Relaxed structures from a DFT study of a Si dangling bond (backed by two Si and one O) near the interface of SiO2 on Si(001)

They can include metastable forms and reference structures, such as a clean host or a free molecule. Learned potentials proposed many of the starting structures, and made any amorphous part.

A reaction's end (H8O86Si166), relaxed in r2SCAN:
260
Lattice="12.1738 0 0 0 12.1738 0 -0.3008 0.1299 29.8115" pbc="T T T"
O 0.972 8.326 0
O 5.977 6.07 0.101
Si 9.364 11.249 0.109
O 3.816 1.388 0.211
Si 2.467 8.95 0.403
Si 2.265 0.923 0.538
O 10.423 10.089 0.477
Si 4.489 5.552 0.637
Si 11.733 7.677 0.631
Si 7.12 10.566 0.627
Si 5.294 1.922 0.697
Si 11.913 3.909 0.73
Si 7.465 6.617 0.67
Si 9.565 3.284 0.891
O 9.883 0.305 1.011
Si 2.327 10.982 1.68
Si 3.523 7.34 1.823
Si 6.118 0.079 1.923
Si 1.12 2.434 1.948
Si 7.208 8.589 1.931
Si 10.912 9.431 1.922
Si 8.418 4.965 2.033
Si 12.107 5.868 1.982
Si 4.826 3.736 2.069
Si 9.666 1.395 2.217
Si 4.178 11.56 3.146
Si 5.33 8.009 3.241
Si 0.519 10.417 3.163
Si 2.923 3.14 3.315
Si 1.769 6.641 3.259
Si 9.044 9.093 3.33
Si 7.809 0.689 3.433
Si 11.585 1.782 3.448
Si 6.647 4.284 3.41
Si 10.252 5.555 3.386
Si 1.127 8.549 4.543
Si 3.548 1.22 4.562
Si 5.995 6.179 4.642
Si 4.755 9.804 4.629
Si 10.879 3.678 4.693
Si 2.367 4.917 4.723
Si 8.445 10.961 4.669
Si -0.046 12.109 4.722
Si 7.207 2.482 4.788
Si 9.655 7.343 4.76
Si 1.782 0.609 6.019
Si 5.334 1.834 6.021
Si 0.523 4.306 6.048
Si 4.204 5.529 6.04
Si 11.524 7.971 6.02
Si 2.932 9.156 5.973
Si 6.597 10.369 6.012
Si 10.263 11.556 6.047
Si 9.067 3.072 6.079
Si 7.803 6.736 6.06
Si 9.67 1.228 7.399
Si 1.144 2.454 7.37
Si 4.777 3.676 7.383
Si 8.43 4.903 7.414
Si -0.072 6.135 7.393
Si 3.568 7.354 7.38
Si 7.206 8.559 7.411
Si 10.88 9.756 7.42
Si 2.358 10.965 7.383
Si 5.986 12.194 7.38
Si 7.823 0.638 8.736
Si 11.494 1.857 8.745
Si 2.957 3.078 8.742
Si 6.6 4.272 8.76
Si 10.27 5.522 8.751
Si 1.753 6.726 8.75
Si 5.388 7.939 8.77
Si 9.043 9.144 8.774
Si 0.531 10.393 8.76
Si 4.172 11.572 8.75
Si -0.076 0.052 10.12
Si 3.561 1.246 10.095
Si 7.232 2.458 10.116
Si 10.896 3.692 10.109
Si 2.371 4.898 10.115
Si 5.986 6.093 10.135
Si 9.636 7.304 10.138
Si 1.122 8.548 10.096
Si 4.784 9.765 10.12
Si 8.434 10.997 10.104
Si 5.39 1.845 11.45
Si 2.947 9.137 11.448
Si 1.745 0.66 11.486
Si 9.061 3.102 11.469
Si 0.566 4.276 11.476
Si 4.168 5.494 11.524
Si 7.813 6.678 11.512
Si 11.477 7.925 11.462
Si 6.609 10.395 11.467
Si 10.257 11.625 11.46
Si 9.678 1.297 12.826
Si -0.035 6.1 12.816
Si 7.186 8.548 12.794
Si 10.829 9.766 12.774
Si 2.33 10.961 12.775
Si 5.993 12.223 12.834
Si 1.184 2.483 12.897
Si 4.805 3.637 12.855
Si 8.443 4.863 12.922
Si 3.53 7.346 12.86
Si 8.988 9.197 14.127
Si 0.497 10.324 14.097
Si 4.138 11.552 14.14
Si 7.827 0.748 14.166
Si 11.494 1.901 14.218
Si 10.353 5.508 14.192
Si 5.371 7.978 14.174
Si 3.049 3.01 14.293
Si 6.577 4.225 14.286
Si 1.735 6.694 14.257
Si 9.717 7.397 15.442
Si 8.366 11.066 15.444
Si -0.102 12.152 15.427
Si 5.975 6.163 15.5
Si 3.588 1.101 15.637
Si 10.922 3.71 15.645
Si 2.504 4.889 15.611
Si 1.05 8.544 15.566
Si 4.772 9.782 15.561
Si 7.15 2.392 15.756
Si 7.941 6.59 16.663
Si 10.277 11.437 16.731
Si 1.771 0.104 16.818
Si 2.827 9.354 16.831
Si 6.439 10.928 16.788
Si 8.889 3.553 16.899
Si 0.682 4.321 16.936
Si 11.248 8.457 16.891
Si 5.538 1.05 17.007
Si 4.304 5.572 17.029
O 8.291 5.064 17.146
O 10.726 9.952 17.258
O 2.32 10.822 17.336
O 0.401 5.781 17.603
H 4.795 4.348 17.732
H 10.035 0.144 17.905
O 7.844 7.624 17.923
O 1.258 0.766 18.215
O 1.038 3.354 18.207
O 3.063 8.424 18.176
O 6.886 10.161 18.185
O 9.236 3.103 18.439
O 11.347 7.844 18.404
Si 4.14 7.301 18.666
Si 11.714 6.344 18.849
Si 7.026 8.678 18.826
O 10.373 5.47 18.996
O 5.533 8.079 18.976
Si 1.582 2.095 19.059
Si 4.611 1.353 19.209
O 3.194 2.19 19.248
Si 9.67 4.152 19.606
O 4.343 12.026 19.809
H 11.565 9.986 20.02
O 3.709 6.718 20.144
O 5.621 2.15 20.198
O 0.429 6.327 20.178
O 7.832 8.818 20.217
O 8.397 4.643 20.444
H 11.699 10.586 20.436
O 0.788 1.981 20.466
O 10.764 3.424 20.51
H 2.147 11.007 20.578
O 6.063 5.725 20.8
O 10.588 0.879 21.146
O 8.003 1.49 21.076
H 2.403 7.974 21.106
O 8.699 11.16 21.127
Si 3.473 11.393 21.05
Si 11.536 2.203 21.198
Si 4.699 6.358 21.4
Si 6.552 2.04 21.516
Si 7.265 4.932 21.533
Si 8.124 9.706 21.538
Si 9.103 0.451 21.651
Si 0.544 6.928 21.671
O 4.219 10.102 21.681
O 1.722 8.025 21.784
O 6.724 3.526 22.134
O 11.32 7.625 22.063
O 3.35 0.354 22.203
O 5.061 7.702 22.209
O 3.998 5.243 22.332
O 6.73 9.816 22.337
O 9.214 9.046 22.511
O 5.866 1.076 22.635
O 0.787 5.655 22.641
Si 5.239 9.261 22.597
O 11.774 2.653 22.733
O 7.774 5.851 22.767
Si 4.34 1.135 23.208
O 3.902 2.684 23.171
O 9.967 4.581 23.205
Si 10.397 8.236 23.223
O 9.017 0.54 23.267
Si 3.876 4.23 23.589
Si 10.994 3.516 23.86
Si 8.951 5.658 23.863
O 9.731 7.047 24.111
Si 1.077 5.299 24.182
O 11.297 9.148 24.222
O 4.976 9.432 24.195
O 2.455 4.49 24.302
O 11.291 0.241 24.458
Si 9.841 0.938 24.591
O 4.248 0.449 24.679
O -0.097 4.325 24.747
O 5.045 4.509 24.682
O 10.086 2.526 24.755
O 1.141 6.666 25.025
O 1.695 11.997 24.956
O 4.803 7.051 25.13
O 8.381 5.113 25.264
Si 5.433 8.505 25.45
O 7.06 8.49 25.598
Si 0.218 12.161 25.601
Si 11.181 9.379 25.831
Si 3.086 12.276 25.755
O 9.057 0.444 25.892
Si 4.944 5.619 25.86
O 9.587 9.428 26.088
O -0.244 10.753 26.297
Si 1.118 7.375 26.475
O 2.261 8.521 26.499
O 0.313 1.32 26.56
O 11.864 8.136 26.635
Si 8.072 9.262 26.612
O 2.91 1.395 26.725
Si 7.746 5.072 26.742
O 3.308 11.004 26.723
O 3.673 5.253 26.767
O 6.278 5.744 26.753
O 7.452 10.747 26.811
O 4.819 8.973 26.879
O 7.455 3.549 27.18
Si 8.273 12.091 27.18
Si 3.323 9.479 27.252
Si 1.557 1.928 27.452
O 1.749 3.548 27.613
O 1.38 6.207 27.588
O 7.264 1.031 27.756
Si 2.473 5.006 27.811
O 8.732 5.87 27.757
O 8.172 8.467 28.014
Si 7.283 2.512 28.4
O 9.322 11.726 28.356
Si 8.739 7.149 28.786
O 3.02 9.384 28.841
O 1.272 1.209 28.88
H -0.16 4.278 29.133
O 5.891 2.611 29.239
H 6.032 10.479 29.196
O 8.56 2.792 29.344
O 3.156 5.155 29.275
O 10.269 7.42 29.319

A reaction's end (H8O86Si166), relaxed in r2SCAN:
260
Lattice="12.1738 0 0 0 12.1738 0 -0.3008 0.1299 29.8115" pbc="T T T"
O 0.976 8.329 0.001
O 5.981 6.073 0.104
Si 9.365 11.25 0.113
O 3.818 1.388 0.216
Si 2.472 8.95 0.403
Si 2.267 0.925 0.541
O 10.421 10.087 0.48
Si 4.493 5.555 0.641
Si 11.738 7.68 0.633
Si 7.12 10.567 0.629
Si 5.297 1.92 0.702
Si 11.914 3.909 0.731
Si 7.468 6.622 0.675
Si 9.566 3.284 0.892
O 9.883 0.304 1.016
Si 2.328 10.982 1.68
Si 3.524 7.34 1.826
Si 6.118 0.077 1.927
Si 1.119 2.434 1.95
Si 7.207 8.591 1.935
Si 10.913 9.431 1.925
Si 8.418 4.966 2.034
Si 12.107 5.868 1.982
Si 4.827 3.736 2.071
Si 9.665 1.395 2.22
Si 4.176 11.558 3.148
Si 5.329 8.009 3.244
Si 0.519 10.417 3.163
Si 2.923 3.14 3.315
Si 1.769 6.64 3.26
Si 9.044 9.093 3.332
Si 7.808 0.688 3.436
Si 11.585 1.782 3.45
Si 6.648 4.284 3.411
Si 10.251 5.555 3.386
Si 1.125 8.547 4.543
Si 3.545 1.218 4.562
Si 5.993 6.177 4.645
Si 4.751 9.802 4.632
Si 10.877 3.678 4.693
Si 2.365 4.916 4.723
Si 8.442 10.96 4.671
Si -0.048 12.108 4.722
Si 7.205 2.481 4.79
Si 9.651 7.341 4.761
Si 1.778 0.606 6.018
Si 5.33 1.831 6.021
Si 0.52 4.304 6.047
Si 4.201 5.526 6.041
Si 11.521 7.969 6.02
Si 2.927 9.153 5.975
Si 6.593 10.367 6.013
Si 10.261 11.554 6.047
Si 9.065 3.071 6.08
Si 7.8 6.735 6.062
Si 9.666 1.226 7.398
Si 1.138 2.451 7.368
Si 4.772 3.671 7.382
Si 8.427 4.901 7.415
Si 12.097 6.132 7.392
Si 3.562 7.349 7.381
Si 7.2 8.558 7.413
Si 10.875 9.753 7.419
Si 2.352 10.962 7.382
Si 5.981 12.192 7.381
Si 7.819 0.633 8.733
Si 11.49 1.853 8.744
Si 2.95 3.073 8.74
Si 4.164 11.57 8.749
Si 6.596 4.264 8.756
Si 10.267 5.519 8.752
Si 1.747 6.721 8.751
Si 5.381 7.936 8.771
Si 9.039 9.141 8.774
Si 0.524 10.39 8.76
Si -0.083 0.049 10.12
Si 3.549 1.241 10.095
Si 7.227 2.451 10.114
Si 10.89 3.686 10.108
Si 2.361 4.89 10.114
Si 5.979 6.084 10.128
Si 9.632 7.303 10.139
Si 1.113 8.543 10.095
Si 4.772 9.764 10.12
Si 8.43 10.994 10.102
Si 5.382 1.839 11.442
Si 2.931 9.14 11.448
Si 1.733 0.657 11.491
Si 9.056 3.091 11.469
Si 0.557 4.265 11.479
Si 4.16 5.489 11.516
Si 7.807 6.664 11.503
Si 11.472 7.923 11.468
Si 6.602 10.39 11.459
Si 10.252 11.622 11.461
Si 9.676 1.29 12.833
Si 4.796 3.631 12.845
Si -0.047 6.089 12.814
Si 3.52 7.344 12.845
Si 7.174 8.533 12.775
Si 10.829 9.768 12.779
Si 2.311 10.959 12.786
Si 5.985 12.217 12.824
Si 1.167 2.473 12.909
Si 8.437 4.851 12.918
Si 8.977 9.175 14.102
Si 0.481 10.336 14.129
Si 4.133 11.544 14.132
Si 7.816 0.74 14.157
Si 11.48 1.891 14.248
Si 10.347 5.485 14.194
Si 1.729 6.69 14.242
Si 5.359 7.974 14.157
Si 3.043 3.004 14.286
Si 6.565 4.22 14.277
Si 9.709 7.381 15.421
Si 8.331 11.034 15.407
Si 5.961 6.164 15.484
Si -0.13 12.155 15.494
Si 3.586 1.093 15.626
Si 2.506 4.892 15.591
Si 1.04 8.528 15.562
Si 4.759 9.77 15.55
Si 7.135 2.386 15.745
Si 10.911 3.704 15.677
Si 7.925 6.604 16.64
Si 10.209 11.377 16.73
Si 1.794 0.097 16.838
Si 2.821 9.33 16.821
Si 6.42 10.92 16.777
Si 8.847 3.564 16.904
Si 0.706 4.315 16.933
Si 11.24 8.418 16.88
Si 5.531 1.045 17.003
Si 4.301 5.566 17.02
O 8.259 5.078 17.125
O 10.696 9.902 17.237
O 2.319 10.799 17.325
O 0.423 5.768 17.614
H 4.796 4.336 17.71
O 7.839 7.639 17.9
H 9.848 12.163 17.931
H 11.465 1.49 18.094
O 1.145 3.356 18.18
O 3.064 8.408 18.169
O 6.871 10.164 18.179
O 1.4 0.756 18.273
H 10.922 1.961 18.267
O 11.343 7.819 18.398
O 9.111 3.131 18.467
Si 4.143 7.29 18.664
Si 11.71 6.321 18.844
Si 7.023 8.681 18.817
O 10.37 5.44 18.955
O 5.535 8.069 18.976
Si 1.657 2.121 19.083
Si 4.648 1.362 19.224
O 3.26 2.239 19.315
Si 9.64 4.161 19.613
O 4.358 12.036 19.817
O 3.71 6.713 20.145
O 5.696 2.134 20.19
O 0.397 6.295 20.19
O 7.837 8.819 20.204
O 0.816 2.026 20.466
O 10.742 3.399 20.478
O 8.421 4.704 20.489
H 2.152 11.032 20.584
O 6.06 5.724 20.818
O 8.055 1.502 21.108
H 2.402 7.941 21.08
O 8.723 11.156 21.107
Si 3.482 11.405 21.055
O 10.631 0.863 21.151
Si 11.552 2.21 21.182
Si 4.695 6.363 21.407
Si 6.594 2.04 21.53
Si 8.131 9.709 21.525
Si 7.265 4.95 21.563
Si 9.144 0.437 21.654
Si 0.536 6.923 21.669
O 1.712 8.026 21.746
O 4.218 10.108 21.681
O 6.746 3.529 22.145
O 11.321 7.633 22.069
O 3.372 0.362 22.213
O 5.06 7.711 22.207
O 3.99 5.255 22.345
O 6.734 9.828 22.317
O 9.212 9.047 22.507
O 5.891 1.08 22.642
O 0.792 5.662 22.649
Si 5.245 9.27 22.591
O 11.775 2.683 22.713
O 7.752 5.868 22.806
Si 4.364 1.142 23.215
O 3.924 2.691 23.173
O 9.961 4.6 23.204
Si 10.396 8.245 23.228
O 9.048 0.493 23.271
Si 3.877 4.233 23.597
Si 10.988 3.528 23.847
Si 8.95 5.672 23.879
O 9.732 7.061 24.122
Si 1.078 5.297 24.188
O 11.297 9.161 24.222
O 4.994 9.443 24.192
O 2.452 4.478 24.307
O 11.322 0.256 24.456
Si 9.861 0.931 24.587
O 4.271 0.46 24.689
O 10.08 2.525 24.727
O -0.104 4.33 24.745
O 5.046 4.518 24.689
O 1.153 6.663 25.033
O 1.719 12.003 24.962
O 4.814 7.061 25.125
O 8.399 5.116 25.283
Si 5.446 8.514 25.447
O 7.073 8.497 25.596
Si 0.241 12.169 25.603
Si 11.191 9.389 25.832
Si 3.108 12.284 25.763
O 9.087 0.444 25.897
Si 4.95 5.632 25.861
O 9.599 9.436 26.098
O -0.23 10.762 26.295
Si 1.129 7.382 26.478
O 2.273 8.527 26.497
O 0.331 1.329 26.56
O 11.876 8.145 26.632
Si 8.082 9.268 26.614
O 2.927 1.402 26.734
O 3.326 11.011 26.731
Si 7.749 5.079 26.753
O 3.677 5.274 26.769
O 6.284 5.758 26.754
O 7.462 10.755 26.807
O 4.831 8.978 26.877
O 7.45 3.557 27.189
Si 8.287 12.096 27.178
Si 3.336 9.483 27.253
Si 1.572 1.936 27.455
O 1.76 3.558 27.611
O 1.386 6.217 27.596
O 7.275 1.036 27.745
Si 2.481 5.017 27.813
O 8.733 5.872 27.772
O 8.175 8.473 28.017
Si 7.286 2.513 28.401
O 9.327 11.729 28.361
Si 8.742 7.157 28.794
O 3.028 9.382 28.842
O 1.279 1.218 28.881
H -0.159 4.276 29.133
O 5.895 2.603 29.243
H 6.032 10.48 29.197
O 8.565 2.79 29.345
O 3.164 5.158 29.277
O 10.274 7.427 29.321

A reaction's end (H8O86Si166), relaxed in r2SCAN:
260
Lattice="12.1738 0 0 0 12.1738 0 -0.3008 0.1299 29.8115" pbc="T T T"
O 0.976 8.326 0.002
O 5.982 6.07 0.101
Si 9.367 11.246 0.118
O 3.821 1.388 0.212
Si 2.471 8.948 0.407
Si 2.271 0.923 0.543
O 10.426 10.085 0.482
Si 4.494 5.553 0.638
Si 11.737 7.675 0.632
Si 7.123 10.564 0.631
Si 5.3 1.922 0.697
Si 11.918 3.906 0.731
Si 7.47 6.617 0.67
Si 9.57 3.283 0.892
O 9.888 0.301 1.017
Si 2.332 10.981 1.683
Si 3.527 7.339 1.826
Si 6.122 0.079 1.924
Si 7.212 8.587 1.933
Si 10.917 9.428 1.926
Si 1.125 2.433 1.951
Si 8.423 4.965 2.033
Si 12.111 5.866 1.981
Si 4.83 3.736 2.069
Si 9.67 1.394 2.22
Si 4.182 11.56 3.147
Si 5.334 8.008 3.242
Si 0.523 10.416 3.165
Si 2.928 3.14 3.316
Si 1.773 6.639 3.259
Si 9.048 9.091 3.332
Si 7.812 0.688 3.434
Si 6.652 4.284 3.409
Si 10.256 5.553 3.385
Si 11.59 1.782 3.45
Si 1.132 8.547 4.543
Si 3.552 1.219 4.563
Si 5.999 6.177 4.642
Si 4.759 9.803 4.629
Si 10.882 3.678 4.694
Si 2.371 4.916 4.723
Si 8.448 10.96 4.669
Si -0.042 12.108 4.723
Si 7.21 2.481 4.788
Si 9.659 7.341 4.76
Si 1.785 0.607 6.018
Si 5.337 1.834 6.021
Si 0.526 4.304 6.047
Si 4.208 5.528 6.039
Si 11.528 7.969 6.019
Si 2.936 9.155 5.973
Si 6.601 10.368 6.012
Si 10.267 11.555 6.047
Si 9.07 3.071 6.078
Si 7.807 6.734 6.059
Si 9.673 1.227 7.398
Si 1.146 2.453 7.368
Si 4.78 3.675 7.383
Si 8.432 4.901 7.413
Si -0.069 6.133 7.391
Si 3.572 7.353 7.378
Si 7.21 8.557 7.408
Si 10.883 9.754 7.418
Si 2.362 10.964 7.382
Si 5.99 12.193 7.379
Si 7.826 0.636 8.735
Si 11.497 1.855 8.743
Si 2.96 3.076 8.74
Si 10.273 5.52 8.748
Si 1.756 6.724 8.746
Si 4.176 11.571 8.748
Si 6.604 4.271 8.759
Si 5.394 7.936 8.766
Si 9.046 9.142 8.773
Si 0.534 10.391 8.758
Si -0.074 0.051 10.117
Si 3.564 1.244 10.092
Si 7.234 2.457 10.115
Si 10.898 3.691 10.105
Si 2.374 4.897 10.111
Si 5.99 6.092 10.134
Si 9.639 7.302 10.136
Si 1.124 8.545 10.093
Si 4.79 9.762 10.116
Si 8.437 10.995 10.101
Si 5.393 1.843 11.448
Si 2.952 9.132 11.439
Si 1.747 0.659 11.481
Si 9.063 3.101 11.467
Si 0.567 4.277 11.47
Si 4.171 5.492 11.518
Si 7.818 6.677 11.512
Si 11.479 7.922 11.459
Si 6.612 10.393 11.464
Si 10.26 11.623 11.457
Si 9.68 1.295 12.822
Si -0.035 6.098 12.814
Si 7.191 8.548 12.793
Si 10.832 9.763 12.769
Si 2.337 10.955 12.761
Si 5.998 12.22 12.831
Si 1.185 2.484 12.888
Si 4.807 3.636 12.851
Si 8.446 4.861 12.923
Si 3.532 7.342 12.853
Si 8.992 9.2 14.129
Si 0.508 10.314 14.082
Si 4.138 11.551 14.13
Si 7.832 0.746 14.165
Si 11.497 1.9 14.21
Si 10.356 5.505 14.194
Si 5.373 7.973 14.166
Si 3.046 3.013 14.284
Si 6.577 4.223 14.284
Si 1.738 6.692 14.252
Si 9.719 7.398 15.442
Si -0.086 12.145 15.401
Si 5.974 6.162 15.498
Si 4.769 9.776 15.546
Si 8.376 11.071 15.451
Si 3.582 1.103 15.623
Si 10.924 3.703 15.646
Si 2.502 4.888 15.607
Si 1.053 8.54 15.561
Si 7.145 2.387 15.753
Si 7.941 6.591 16.66
Si 10.309 11.437 16.714
Si 1.775 0.104 16.805
Si 2.829 9.353 16.823
Si 6.43 10.923 16.77
Si 8.885 3.552 16.894
Si 0.684 4.316 16.938
Si 11.254 8.454 16.892
Si 5.521 1.043 16.992
Si 4.302 5.571 17.025
O 8.292 5.064 17.139
O 10.746 9.954 17.256
O 2.325 10.823 17.326
O 0.389 5.773 17.606
H 4.793 4.348 17.73
H 10.128 0.163 17.878
O 7.842 7.62 17.925
O 1.266 0.769 18.203
O 1.057 3.355 18.208
O 3.064 8.425 18.169
O 6.87 10.153 18.169
O 9.222 3.103 18.437
O 11.344 7.84 18.404
H 7.978 0.882 18.699
Si 4.136 7.3 18.663
H 7.838 0.16 18.793
Si 7.02 8.676 18.822
Si 11.704 6.339 18.85
O 10.36 5.469 19.003
O 5.53 8.074 18.978
Si 1.592 2.09 19.058
Si 4.62 1.34 19.209
O 3.204 2.18 19.26
Si 9.661 4.146 19.609
O 4.345 12.015 19.814
O 3.701 6.72 20.141
O 5.652 2.123 20.191
O 0.418 6.32 20.18
O 7.827 8.832 20.21
O 0.788 1.973 20.459
O 10.76 3.409 20.499
O 8.388 4.628 20.452
H 2.14 11.013 20.582
O 6.062 5.743 20.793
H 2.405 7.961 21.096
O 8.673 11.18 21.121
Si 3.468 11.392 21.055
O 10.593 0.869 21.165
O 8.032 1.543 21.161
Si 11.539 2.196 21.195
Si 4.692 6.362 21.396
Si 6.55 2.052 21.536
Si 7.252 4.94 21.533
Si 8.115 9.717 21.535
Si 9.108 0.453 21.678
Si 0.538 6.936 21.666
O 4.208 10.1 21.688
O 1.717 8.033 21.767
O 6.679 3.549 22.137
O 11.319 7.647 22.054
O 3.348 0.353 22.208
O 5.048 7.702 22.213
O 3.996 5.24 22.325
O 6.722 9.814 22.337
O 9.216 9.069 22.504
O 5.861 1.083 22.646
O 0.777 5.67 22.645
Si 5.23 9.26 22.601
O 11.782 2.665 22.724
O 7.77 5.857 22.765
Si 4.334 1.137 23.215
O 3.89 2.684 23.174
O 9.968 4.59 23.198
Si 10.394 8.251 23.218
O 9.03 0.487 23.295
Si 3.872 4.232 23.586
Si 10.993 3.521 23.85
Si 8.951 5.666 23.857
O 9.726 7.059 24.099
Si 1.072 5.306 24.183
O 11.296 9.154 24.223
O 4.976 9.433 24.201
O 2.452 4.498 24.297
O 11.312 0.252 24.463
Si 9.855 0.932 24.601
O 4.252 0.452 24.687
O 10.08 2.526 24.734
O -0.101 4.329 24.744
O 5.041 4.51 24.679
O 1.142 6.67 25.03
O 1.707 11.992 24.97
O 4.807 7.051 25.13
O 8.387 5.119 25.261
Si 5.435 8.505 25.453
O 7.063 8.493 25.599
Si 0.23 12.162 25.611
Si 11.183 9.382 25.833
Si 3.096 12.276 25.767
O 9.086 0.452 25.915
Si 4.945 5.619 25.857
O 9.59 9.429 26.09
O -0.242 10.756 26.301
Si 1.121 7.38 26.479
O 2.264 8.526 26.503
O 0.322 1.323 26.568
O 11.866 8.139 26.636
Si 8.075 9.265 26.613
O 2.919 1.396 26.736
Si 7.751 5.074 26.739
O 6.28 5.741 26.749
O 3.322 11.006 26.736
O 3.675 5.256 26.767
O 7.458 10.753 26.807
O 4.824 8.968 26.884
O 7.465 3.551 27.18
Si 8.282 12.093 27.187
Si 3.33 9.478 27.258
Si 1.565 1.93 27.46
O 1.753 3.551 27.616
O 1.384 6.211 27.592
O 7.27 1.032 27.757
Si 2.477 5.01 27.812
O 8.734 5.876 27.753
O 8.174 8.472 28.017
Si 7.289 2.515 28.4
O 9.324 11.721 28.366
Si 8.743 7.153 28.786
O 3.026 9.38 28.847
O 1.276 1.212 28.886
H -0.155 4.275 29.133
O 5.897 2.614 29.239
H 6.039 10.479 29.197
O 8.566 2.792 29.345
O 3.162 5.158 29.276
O 10.273 7.422 29.319
